Relaxed structures from a DFT study of these cases:
- an O vacancy with added 2 H near the interface of amorphous Al2O3 on amorphous InGaZnO4
- an O vacancy near the interface of amorphous Al2O3 on amorphous InGaZnO4

They can include metastable forms and reference structures, such as a clean host or a free molecule. Learned potentials proposed many of the starting structures, and made any amorphous part.

A periodic cell (Al52Ga20H2In20O157Zn20, charge +2), relaxed in r2SCAN:
271
Lattice="11 0 0 0 11 0 0 0 25.6374" pbc="T T T"
O 7.59 9.425 0.235
O 0.317 9.866 0.191
Ga 8.323 3.695 0.269
In 2.604 3.906 0.437
Zn 6.95 0.223 0.51
Zn 3.574 0.472 0.595
O 5.732 7.155 0.691
In 9.464 9.004 0.946
O 8.984 5.246 1.125
Ga 5.74 5.257 1.084
In 10.953 6.08 1.089
In 3.595 7.424 1.075
O 1.406 7.656 1.114
O 5.926 3.147 1.182
O 3.879 5.312 1.321
O 9.145 2.576 1.532
O 3.14 2.126 1.582
Zn 0.051 2.855 1.574
O 3.361 9.792 1.599
O 0.519 0.938 1.686
Zn 1.484 9.57 1.777
O 0.968 4.455 2.12
O 5.938 0.175 2.279
O 9.002 10.477 2.4
O 9.696 7.482 2.5
Ga 5.752 1.998 2.55
O 6.431 5.504 2.885
Ga 10.522 0.284 3.046
Zn 8.463 5.806 2.955
O 4.321 7.643 3.118
Ga 2.874 1.985 3.365
Zn 8.888 2.825 3.378
O 0.513 9.703 3.489
In 4.225 9.789 3.474
O 1.159 6.691 3.744
O 7.235 1.882 3.786
In 7.522 10.656 3.81
O 4.607 2.611 3.853
Zn 5.011 4.553 3.929
Ga 1.463 4.851 3.881
Ga 10.826 7.938 3.896
O 1.553 2.925 4.227
O 3.031 0.391 4.346
O 9.361 4.449 4.325
In 6.007 7.276 4.341
O 10.095 1.455 4.378
Zn 2.972 7.017 4.402
O 3.256 5.057 4.541
O 5.983 9.45 4.528
O 7.91 6.904 5.004
O 2.968 8.818 5.126
Zn 1.585 10.162 5.123
H 5.732 0.159 5.323
Ga 6.669 2.506 5.449
Zn 10.751 3.3 5.373
O 6.161 4.248 5.53
O 10.593 8.077 5.68
O 8.452 10.258 5.662
O 0.981 4.839 5.878
O 5.807 0.903 5.958
In 8.225 5.014 6.036
In 2.698 3.486 6.104
O 4.963 6.816 6.158
Zn 3.635 1.005 6.277
In 9.767 0.758 6.44
O 8.276 2.574 6.357
In 8.706 8.269 6.595
Zn 0.348 6.505 6.668
O 0.606 10.651 6.659
In 3.796 8.303 6.984
O 10.933 2.454 7.084
O 4.221 10.41 7.267
O 9.463 6.268 7.357
Zn 5.571 5.504 7.474
O 1.697 7.717 7.616
In 6.527 10.751 7.68
O 7.061 8.729 7.822
O 3.83 4.266 7.941
O 7.298 4.646 7.92
Ga 0.744 9.338 7.907
O 8.476 0.526 8.159
O 5.998 1.869 8.529
In 7.952 2.668 8.501
H 3.124 4.536 8.585
O 10.052 9.056 8.651
Ga 4.357 2.607 8.796
In 0.242 3.068 9.02
Zn 8.592 5.598 9.041
O 4.148 8.424 9.064
Ga 3.873 10.317 9.144
O 3.354 1.157 9.319
O 5.696 6.182 9.332
O 1.918 9.8 9.324
O 9.37 3.82 9.578
Zn 2.231 7.729 9.637
In 6.263 8.177 9.719
O 5.756 10.402 9.721
O 10.956 1.188 9.829
O 1.878 3.937 9.888
In 9.35 10.963 10.002
Zn 1.653 0.455 10.249
Ga 9.956 7.946 10.185
O 8.283 7.095 10.256
O 0.472 6.968 10.382
O 4.558 3.489 10.451
Zn 6.145 1.138 10.601
O 8.019 1.547 10.566
Ga 4.726 5.338 10.608
O 3.184 6.489 10.814
Ga 2.898 3.009 11.278
O 9.745 9.418 11.339
In 1.278 5.46 11.632
In 9.151 2.843 11.745
O 2.172 1.441 11.786
O 3.317 9.422 11.87
Zn 7.581 6.325 12.048
Ga 4.196 7.612 12.033
O 5.852 8.579 11.955
O 10.965 3.771 12.08
O 5.178 1.262 12.23
O 5.457 6.031 12.168
O 8.122 4.554 12.387
O 2.883 4.332 12.501
Zn 4.884 10.392 12.527
O 10.105 1.166 12.813
Ga 0.925 1.297 13.117
O 8.278 7.811 13.217
Ga 9.784 8.982 13.151
O 0.515 8.27 13.424
Ga 2.225 9.136 13.363
O 3.213 7.368 13.531
Zn 4.322 4.951 13.554
Ga 5.919 2.069 13.683
O 0.605 5.624 13.666
O 7.775 2.218 13.751
Ga 6.669 8.491 13.781
Al 10.995 4.017 13.875
O 1.48 10.774 13.946
O 5.864 3.87 13.993
Al 7.739 4.097 14.058
O 6.214 10.246 14.068
O 1.021 2.664 14.304
O 9.492 9.963 14.643
Al 0.625 6.996 14.69
In 9.273 1.085 14.818
O 9.466 3.869 14.795
O 7.461 5.625 15.017
O 3.133 9.284 15.086
O 5.723 7.658 15.215
Al 3.643 7.558 15.349
O 5.3 1.492 15.364
O 4.132 5.751 15.383
O 10.193 7.262 15.647
Al 1.971 10.477 15.681
Al 6.158 10.975 15.684
O 3.075 3.459 15.815
Al 5.84 5.742 15.847
O 1.971 6.814 15.766
Al 1.4 2.574 16.079
Al 2.458 5.096 16.125
Al 8.619 6.526 16.072
Al 9.834 9.006 16.142
O 7.803 0.323 16.221
O 2.267 1.059 16.28
O 0.693 4.302 16.32
O 8.17 8.288 16.349
O 10.543 1.905 16.394
Al 4.591 2.805 16.408
O 0.501 9.678 16.361
Al 9.855 3.609 16.648
O 5.758 4.135 16.759
O 5.519 9.79 16.801
Al 6.51 8.268 16.938
O 8.081 2.804 17.19
O 8.913 5.148 17.176
O 3.962 7.71 17.294
O 6.66 6.441 17.353
Al 7.292 4.302 17.614
O 2.735 10.208 17.666
Al 7.9 1.166 17.771
O 4.303 1.974 17.92
O 2.59 5.245 17.883
Al 4.191 9.35 17.86
Al 2.646 1.093 18.131
O 1.534 2.57 18.079
Al 0.999 9.6 18.069
Al 2.751 6.911 18.347
O 10.289 3.503 18.497
Al 1.134 4.337 18.515
O 10.161 9.095 18.467
O 6.485 0.555 18.64
O 1.384 7.977 18.572
O 9.331 0.818 18.733
Al 10.891 1.807 18.684
O 6.746 8.529 18.716
O 0.86 0.202 18.832
O 0.103 5.768 18.82
Al 7.206 6.809 19.136
Al 9.457 5.056 19.186
Al 10.694 7.442 19.242
O 7.464 4.752 19.313
O 8.941 6.85 19.316
Al 5.124 1.538 19.46
O 4.559 9.367 19.635
Al 9.486 10.296 19.617
Al 6.391 9.995 19.786
O 3.351 0.905 19.871
O 3.471 6.775 19.953
O 1.855 4.269 20.289
O 6.002 2.819 20.437
O 5.965 6.407 20.35
O 0.439 1.898 20.463
O 8.008 10.185 20.495
Al 0.976 0.181 20.707
Al 4.858 7.778 20.743
Al 6.167 4.637 20.767
O 2.09 9.753 20.833
O 5.586 0.373 20.876
O 9.781 4.713 20.906
Al 3.765 10.49 20.923
Al 2.953 5.469 21.017
O 0.122 7.464 20.97
O 10.457 10.322 21.051
Al 1.321 3.015 21.42
O 6.207 8.798 21.469
O 4.385 4.58 21.614
Al 1.692 8.15 21.736
Al 6.621 1.674 21.786
Al 0.079 5.766 21.768
O 3.63 8.228 22.018
O 1.84 6.267 22.137
Al 7.62 9.612 22.117
O 8.294 2.334 22.212
O 7.206 4.842 22.288
Al 8.898 4.187 22.353
O 1.004 0.434 22.523
O 2.703 2.451 22.465
O 0.445 3.96 22.593
O 3.884 10.923 22.73
Al 10.631 10.197 22.84
Al 4.161 3.361 22.88
O 7.03 0.097 23.004
O 9.077 9.047 22.978
O 5.636 2.4 23.102
O 9.803 5.901 23.06
O 0.794 8.819 23.247
Al 2.482 0.845 23.262
Al 4.17 7.888 23.631
Al 6.603 5.724 23.704
O 5.057 6.423 23.654
Al 9.293 7.421 23.715
Al 5.372 10.8 23.685
Al 8.727 1.685 23.818
O 10.015 0.492 24.171
O 9.34 3.511 24.189
O 7.612 7.121 24.208
Al 0.126 3.902 24.281
O 5.383 9.108 24.252
O 4.089 3.453 24.659
O 2.868 8.019 24.782
O 2.176 0.489 24.919
Al 5.742 2.634 24.989
Al 1.087 8.345 24.965
O 7.528 1.924 25.132
O 6.709 4.563 25.096
O 5.219 0.787 25.181
O 1.028 5.115 25.164
O 10.305 7.599 25.179
Al 6.565 8.175 25.194
O 0.634 2.545 25.294
Al 0.475 0.706 25.441

A periodic cell (Al52Ga20H2In20O157Zn20, charge +2), relaxed in r2SCAN:
271
Lattice="11 0 0 0 11 0 0 0 25.6374" pbc="T T T"
O 0.318 10.034 0.11
Ga 8.373 3.648 0.234
O 7.605 9.476 0.245
In 2.646 3.908 0.526
Zn 3.645 0.437 0.642
Zn 6.943 0.257 0.682
O 5.747 7.151 0.701
In 9.472 9.063 1.014
Ga 5.73 5.254 1.131
In 3.589 7.482 1.057
O 1.37 7.739 1.083
O 9.057 5.171 1.155
In 0.012 6.061 1.152
O 5.859 3.131 1.258
O 3.869 5.364 1.298
O 9.096 2.478 1.536
Zn 10.971 2.697 1.458
O 3.357 9.746 1.565
Zn 1.462 9.729 1.728
O 3.394 2.104 1.792
O 1.028 4.245 2.064
O 0.749 0.975 2.159
O 5.794 0.176 2.324
O 9.705 7.471 2.47
O 8.932 10.488 2.521
Ga 5.441 1.976 2.589
O 6.444 5.449 2.896
Zn 8.508 5.752 2.981
Ga 2.206 1.635 3.127
O 4.357 7.597 3.054
Ga 10.454 0.207 3.234
Zn 8.785 2.747 3.387
O 1.129 6.545 3.527
O 0.501 9.634 3.471
In 4.284 9.747 3.455
O 7.137 1.856 3.799
Ga 1.474 4.723 3.846
Ga 10.873 7.858 3.857
In 7.433 10.742 4.043
Zn 5.052 4.59 4.089
O 2.997 0.334 4.169
Zn 2.969 6.92 4.229
O 4.703 2.427 4.293
O 1.513 2.854 4.296
O 9.387 4.345 4.295
In 6.1 7.217 4.276
O 6.07 9.281 4.413
O 10.015 1.404 4.514
H 4.083 1.687 4.515
O 3.257 4.976 4.466
O 8.032 6.819 4.937
O 2.953 8.689 4.997
Zn 1.67 10.09 5.068
Zn 10.761 3.255 5.353
Ga 6.543 2.389 5.517
O 6.302 4.21 5.489
O 10.72 8.07 5.639
O 0.986 4.844 5.808
O 8.498 10.245 5.855
O 5.959 0.648 6.036
In 8.291 4.938 6.013
O 5.031 6.746 6.058
H 5.031 0.323 6.228
In 2.656 3.481 6.206
O 8.171 2.381 6.431
In 9.819 0.764 6.598
In 8.831 8.165 6.594
Zn 0.435 6.48 6.669
O 0.851 10.751 6.701
In 3.846 8.243 6.843
Zn 2.563 0.964 7.043
O 10.832 2.538 7.133
O 3.903 10.421 7.064
O 9.56 6.19 7.312
Zn 5.585 5.374 7.396
O 4.136 4.072 7.608
O 1.784 7.683 7.562
O 7.131 8.626 7.746
In 6.944 10.697 7.664
O 7.394 4.636 7.901
Ga 0.835 9.3 7.877
O 8.708 0.529 8.431
O 10.137 8.883 8.441
In 7.991 2.683 8.547
O 6.066 1.858 8.642
Ga 4.432 2.684 8.736
O 4.222 8.397 8.923
Ga 3.984 10.281 8.947
In 0.292 3.096 9.045
Zn 8.65 5.616 9.006
O 3.355 1.151 9.067
O 5.729 6.141 9.264
O 1.997 9.754 9.3
O 9.422 3.854 9.641
Zn 2.273 7.684 9.562
In 6.289 8.132 9.606
O 5.827 10.364 9.573
O 0.169 1.153 9.738
O 1.793 4.02 10.021
Ga 9.979 7.986 10.07
O 8.304 7.121 10.208
Zn 1.837 0.39 10.265
O 4.503 3.519 10.43
O 0.478 6.995 10.373
In 9.494 0.269 10.47
Zn 6.144 1.123 10.519
Ga 4.684 5.367 10.506
O 7.985 1.712 10.678
O 3.191 6.53 10.804
Ga 2.87 3.102 11.291
O 9.782 9.403 11.291
In 1.226 5.481 11.643
O 2.269 1.464 11.768
In 9.129 3.067 11.755
O 3.335 9.456 11.859
Zn 7.531 6.418 11.977
Ga 4.212 7.632 12.005
O 5.868 8.594 11.957
O 5.442 6.039 12.101
O 5.242 1.251 12.191
O 10.974 3.764 12.227
O 8.105 4.697 12.453
Zn 4.912 10.402 12.501
O 10.098 1.092 12.58
O 2.842 4.366 12.578
Ga 0.913 1.31 12.991
Ga 9.795 8.969 13.098
O 8.28 7.837 13.22
Ga 2.241 9.16 13.334
O 0.527 8.305 13.429
Zn 4.364 4.984 13.5
O 3.24 7.416 13.525
Ga 5.962 2.081 13.634
O 7.82 2.265 13.731
O 0.584 5.675 13.672
Ga 6.668 8.517 13.772
O 1.458 10.798 13.886
O 5.872 3.876 14.003
Al 0.043 4.061 14.045
Al 7.729 4.156 14.089
O 6.232 10.27 14.075
O 0.904 2.535 14.312
O 9.494 10.015 14.566
Al 0.631 7.041 14.689
In 9.31 1.132 14.759
O 9.426 3.888 14.839
O 7.447 5.663 15.064
O 3.094 9.316 15.098
O 5.72 7.693 15.231
O 5.333 1.526 15.332
Al 3.638 7.59 15.333
O 4.125 5.772 15.366
O 10.19 7.313 15.637
Al 1.913 10.514 15.619
Al 6.182 0.012 15.677
O 3.058 3.46 15.783
O 1.971 6.846 15.77
Al 5.821 5.791 15.864
Al 1.386 2.571 16.057
O 0.664 4.312 16.089
Al 2.449 5.108 16.072
Al 8.627 6.566 16.08
Al 9.81 9.061 16.058
O 7.837 0.372 16.207
O 2.24 1.062 16.282
O 8.169 8.336 16.345
O 10.513 1.923 16.442
Al 4.604 2.842 16.354
O 0.453 9.744 16.362
Al 9.816 3.63 16.665
O 5.744 4.18 16.774
O 5.522 9.837 16.804
Al 6.507 8.308 16.937
O 8.075 2.87 17.232
O 8.929 5.202 17.206
O 3.962 7.739 17.286
O 6.66 6.479 17.378
Al 7.28 4.378 17.629
O 2.716 10.24 17.701
Al 7.925 1.213 17.757
O 2.53 5.259 17.841
Al 4.174 9.386 17.837
O 4.302 1.995 17.862
Al 2.652 1.118 18.11
O 1.532 2.613 18.066
Al 0.978 9.646 18.066
Al 2.728 6.931 18.307
O 10.325 3.55 18.507
O 10.179 9.138 18.528
O 6.503 0.605 18.623
Al 1.158 4.358 18.612
O 1.384 8.02 18.566
Al 10.9 1.836 18.686
O 6.756 8.577 18.716
O 9.33 0.873 18.77
O 0.857 0.238 18.877
O 0.122 5.795 18.882
Al 7.22 6.86 19.148
Al 9.46 5.093 19.226
O 7.469 4.813 19.335
Al 10.706 7.487 19.264
Al 5.125 1.597 19.398
O 8.955 6.89 19.351
O 4.556 9.421 19.622
Al 9.493 10.342 19.63
O 3.387 0.96 19.845
Al 6.402 10.051 19.761
O 3.465 6.793 19.915
O 1.907 4.284 20.306
O 5.947 2.914 20.376
O 5.964 6.473 20.357
O 0.478 1.925 20.527
O 8.015 10.195 20.502
Al 4.832 7.825 20.714
Al 0.976 0.228 20.761
Al 6.157 4.717 20.78
O 5.622 0.452 20.858
O 9.776 4.709 20.947
O 2.118 9.865 20.95
Al 3.812 10.564 20.903
Al 2.968 5.522 21.03
O 0.145 7.519 20.984
O 10.468 10.384 21.072
Al 1.358 3.066 21.456
O 6.151 8.866 21.462
O 4.384 4.628 21.64
Al 6.542 1.816 21.703
Al 0.07 5.801 21.799
Al 1.708 8.168 21.77
O 3.621 8.199 22.016
O 1.837 6.288 22.141
Al 7.593 9.587 22.096
O 8.213 2.331 22.193
O 7.184 4.866 22.309
O 2.749 2.442 22.433
Al 8.869 4.181 22.404
O 0.498 3.998 22.626
O 3.972 10.918 22.715
O 0.974 0.444 22.8
Al 10.514 10.058 22.796
Al 4.158 3.414 22.915
O 9.027 8.944 22.902
O 7.094 0.081 23.069
O 5.621 2.43 23.104
O 9.819 5.946 23.068
O 0.761 8.808 23.25
Al 2.613 0.86 23.259
Al 4.177 7.869 23.634
Al 8.407 1.362 23.69
O 5.032 6.387 23.673
Al 5.416 10.782 23.736
Al 6.585 5.706 23.765
Al 9.266 7.4 23.777
O 9.819 0.34 23.978
O 9.294 3.632 24.166
Al 0.075 3.872 24.291
O 7.596 7.098 24.268
O 5.405 9.084 24.255
O 4.059 3.425 24.693
O 2.849 8.044 24.748
Al 0.495 0.644 24.774
O 2.308 0.614 24.933
Al 5.739 2.649 25.047
Al 1.064 8.382 24.982
O 7.507 1.913 25.135
O 6.68 4.522 25.14
O 5.248 0.786 25.196
O 0.447 2.382 25.199
O 1.02 5.019 25.216
O 10.284 7.672 25.211
Al 6.588 8.193 25.249

A periodic cell (Al52Ga20H2In20O157Zn20, charge +2), relaxed in r2SCAN:
271
Lattice="11 0 0 0 11 0 0 0 25.6374" pbc="T T T"
O 0.307 10.072 0.129
Ga 8.407 3.689 0.218
O 7.623 9.508 0.225
In 2.662 3.943 0.541
Zn 6.958 0.281 0.608
Zn 3.602 0.527 0.601
O 5.763 7.216 0.713
In 3.595 7.544 1.044
In 9.484 9.099 1.008
Ga 5.738 5.313 1.109
O 1.378 7.788 1.109
O 5.875 3.178 1.206
O 9.062 5.205 1.165
O 3.885 5.434 1.236
In 0.047 6.069 1.247
O 9.183 2.503 1.482
Zn 0.096 2.658 1.478
O 3.253 2.161 1.642
O 3.36 9.859 1.589
Zn 1.462 9.823 1.753
O 1.035 4.258 2.153
O 5.899 0.227 2.324
O 0.877 0.989 2.282
O 9.641 7.526 2.475
O 8.986 10.556 2.496
Ga 5.675 2.044 2.57
O 6.415 5.507 2.895
Zn 8.454 5.829 2.952
O 4.305 7.717 3.042
Ga 2.406 1.741 3.221
Ga 10.499 0.259 3.256
Zn 8.877 2.869 3.293
O 0.492 9.643 3.513
In 4.289 9.822 3.466
O 1.003 6.554 3.551
O 7.212 1.978 3.772
O 4.469 2.642 3.861
Ga 1.524 4.734 3.947
Ga 10.789 7.898 3.879
In 7.427 10.775 3.945
Zn 4.991 4.611 4.103
Zn 2.836 7.072 4.148
O 3.042 0.345 4.327
O 9.326 4.446 4.309
In 6.008 7.253 4.263
O 1.571 2.863 4.407
O 3.253 5.216 4.356
O 6.048 9.338 4.45
O 10.011 1.488 4.498
H 4.649 2.192 4.702
O 7.955 6.9 4.926
O 2.954 8.743 5.108
Zn 1.618 10.11 5.131
Zn 10.626 3.335 5.405
O 6.278 4.195 5.491
Ga 6.861 2.469 5.56
O 10.62 8.034 5.671
O 8.436 10.291 5.739
O 5.847 0.99 5.905
O 0.961 4.815 5.878
In 8.219 5.073 6.029
O 5.09 6.742 6.117
Zn 3.803 0.86 6.259
O 8.478 2.61 6.445
In 9.831 0.757 6.531
In 2.339 3.095 6.452
In 8.712 8.243 6.518
Zn 0.349 6.456 6.674
O 0.614 10.608 6.658
In 3.824 8.144 6.904
O 0.205 2.478 7.115
O 4.295 10.278 7.269
Zn 5.471 5.279 7.388
O 9.453 6.276 7.374
In 6.57 10.695 7.454
O 3.947 4.032 7.644
O 1.685 7.672 7.608
O 7.101 8.684 7.748
O 7.306 4.586 7.899
Ga 0.768 9.3 7.91
O 8.479 0.525 8.178
In 7.935 2.647 8.566
O 6.025 1.808 8.678
O 10.088 9.076 8.693
Ga 4.442 2.702 8.758
Zn 8.541 5.578 9.028
O 4.152 8.24 9.003
In 0.187 3.069 9.111
Ga 3.948 10.104 9.12
O 5.712 6.079 9.27
O 1.997 9.769 9.289
O 3.58 1.034 9.567
O 9.332 3.816 9.647
Zn 2.212 7.573 9.56
In 6.297 8.074 9.597
O 5.808 10.238 9.67
O 0 1.116 9.768
O 1.71 4.022 10.022
In 9.365 10.925 9.999
Ga 9.929 7.939 10.191
Zn 1.624 0.319 10.304
O 8.257 7.08 10.252
O 0.434 6.958 10.388
Zn 6.259 0.952 10.539
H 3.865 1.113 10.503
O 4.412 3.501 10.463
Ga 4.653 5.342 10.523
O 8.083 1.499 10.616
O 3.143 6.473 10.845
Ga 2.745 3.142 11.321
O 9.726 9.395 11.363
O 2.151 1.473 11.732
In 1.154 5.476 11.686
In 9.121 2.835 11.826
O 3.338 9.432 11.835
Zn 7.538 6.325 12.043
Ga 4.202 7.587 12.013
O 5.863 8.528 12.009
O 5.208 1.19 12.136
O 5.419 5.987 12.116
O 10.93 3.727 12.216
O 8.09 4.565 12.42
Zn 4.949 10.323 12.521
O 2.764 4.365 12.634
O 10.093 1.096 12.814
Ga 0.904 1.301 13.08
Ga 9.777 8.996 13.178
O 8.296 7.785 13.258
Ga 2.253 9.141 13.339
O 0.525 8.309 13.44
Zn 4.326 4.952 13.518
O 3.222 7.4 13.527
Ga 5.903 2.039 13.604
O 7.758 2.2 13.72
O 0.47 5.675 13.685
Ga 6.683 8.473 13.798
O 1.528 10.792 13.9
O 5.83 3.831 13.992
Al 0.006 4.03 14.031
Al 7.7 4.086 14.076
O 6.253 10.239 14.077
O 0.978 2.59 14.332
Al 0.613 7.041 14.703
O 9.489 9.972 14.682
In 9.289 1.102 14.819
O 9.405 3.804 14.842
O 7.443 5.62 15.039
O 3.145 9.304 15.093
O 5.719 7.661 15.241
O 5.289 1.487 15.308
Al 3.643 7.572 15.339
O 4.124 5.759 15.371
Al 1.969 10.502 15.634
O 10.206 7.295 15.696
Al 6.171 10.993 15.672
O 3.063 3.466 15.807
O 1.971 6.832 15.756
Al 5.822 5.766 15.861
Al 1.398 2.58 16.08
O 0.654 4.314 16.138
Al 2.444 5.105 16.092
Al 8.629 6.543 16.054
O 7.806 0.38 16.223
Al 9.835 9.029 16.192
O 2.252 1.064 16.286
Al 4.605 2.824 16.345
O 0.517 9.711 16.349
O 8.159 8.291 16.354
O 10.538 1.914 16.483
Al 9.822 3.622 16.679
O 5.756 4.151 16.756
O 5.531 9.813 16.8
Al 6.504 8.277 16.94
O 8.921 5.19 17.193
O 8.077 2.862 17.25
O 3.954 7.729 17.293
O 6.641 6.444 17.384
Al 7.28 4.374 17.63
O 2.745 10.242 17.694
Al 7.906 1.211 17.773
Al 4.192 9.373 17.841
O 4.316 1.988 17.859
O 2.535 5.264 17.856
Al 1.016 9.646 18.049
Al 2.666 1.123 18.11
O 1.546 2.614 18.074
Al 2.728 6.931 18.326
O 10.148 9.128 18.416
O 10.322 3.547 18.517
O 6.492 0.587 18.626
Al 10.896 1.826 18.648
Al 1.15 4.357 18.604
O 1.381 8.025 18.577
O 6.749 8.557 18.715
O 9.325 0.858 18.755
O 0.856 0.228 18.855
O 0.115 5.796 18.859
Al 7.219 6.844 19.149
Al 9.461 5.089 19.228
Al 10.705 7.478 19.247
O 7.477 4.811 19.338
O 8.955 6.892 19.349
Al 5.127 1.589 19.401
O 4.56 9.413 19.623
Al 9.488 10.319 19.587
O 3.391 0.955 19.84
Al 6.401 10.037 19.763
O 3.462 6.798 19.931
O 1.886 4.299 20.31
O 5.95 2.912 20.369
O 5.961 6.467 20.357
O 0.47 1.924 20.501
O 8.022 10.178 20.484
Al 0.968 0.228 20.739
Al 4.836 7.82 20.725
Al 6.154 4.713 20.781
O 5.629 0.447 20.856
O 9.791 4.717 20.949
O 2.116 9.863 20.928
Al 3.81 10.554 20.894
Al 2.96 5.522 21.039
O 0.15 7.521 20.968
O 10.476 10.341 21.019
Al 1.335 3.066 21.447
O 6.158 8.864 21.459
O 4.382 4.631 21.638
Al 6.553 1.813 21.694
Al 0.077 5.81 21.805
Al 1.709 8.179 21.766
O 3.622 8.224 22.015
Al 7.598 9.593 22.09
O 8.219 2.35 22.179
O 1.839 6.304 22.151
O 7.187 4.881 22.303
O 2.741 2.443 22.411
Al 8.874 4.202 22.403
O 0.512 4.01 22.64
O 0.957 0.452 22.729
O 3.971 10.926 22.694
Al 10.515 10.06 22.758
Al 4.151 3.408 22.902
O 9.034 8.953 22.889
O 7.101 0.101 23.052
O 5.621 2.428 23.086
O 9.819 5.963 23.066
Al 2.592 0.852 23.209
O 0.763 8.826 23.249
Al 4.178 7.91 23.635
Al 8.423 1.388 23.674
Al 6.593 5.742 23.748
O 5.044 6.436 23.666
Al 5.413 10.819 23.719
Al 9.282 7.419 23.786
O 9.824 0.346 23.944
O 9.309 3.642 24.153
O 5.411 9.123 24.247
Al 0.089 3.875 24.308
O 7.604 7.131 24.258
O 4.071 3.46 24.671
Al 0.482 0.645 24.751
O 2.848 8.09 24.75
O 2.284 0.562 24.867
Al 5.745 2.684 25.019
Al 1.059 8.412 24.998
O 7.519 1.941 25.117
O 6.704 4.57 25.123
O 5.249 0.816 25.185
O 0.45 2.369 25.189
O 10.298 7.696 25.219
Al 6.598 8.23 25.233
O 1.004 5.015 25.271
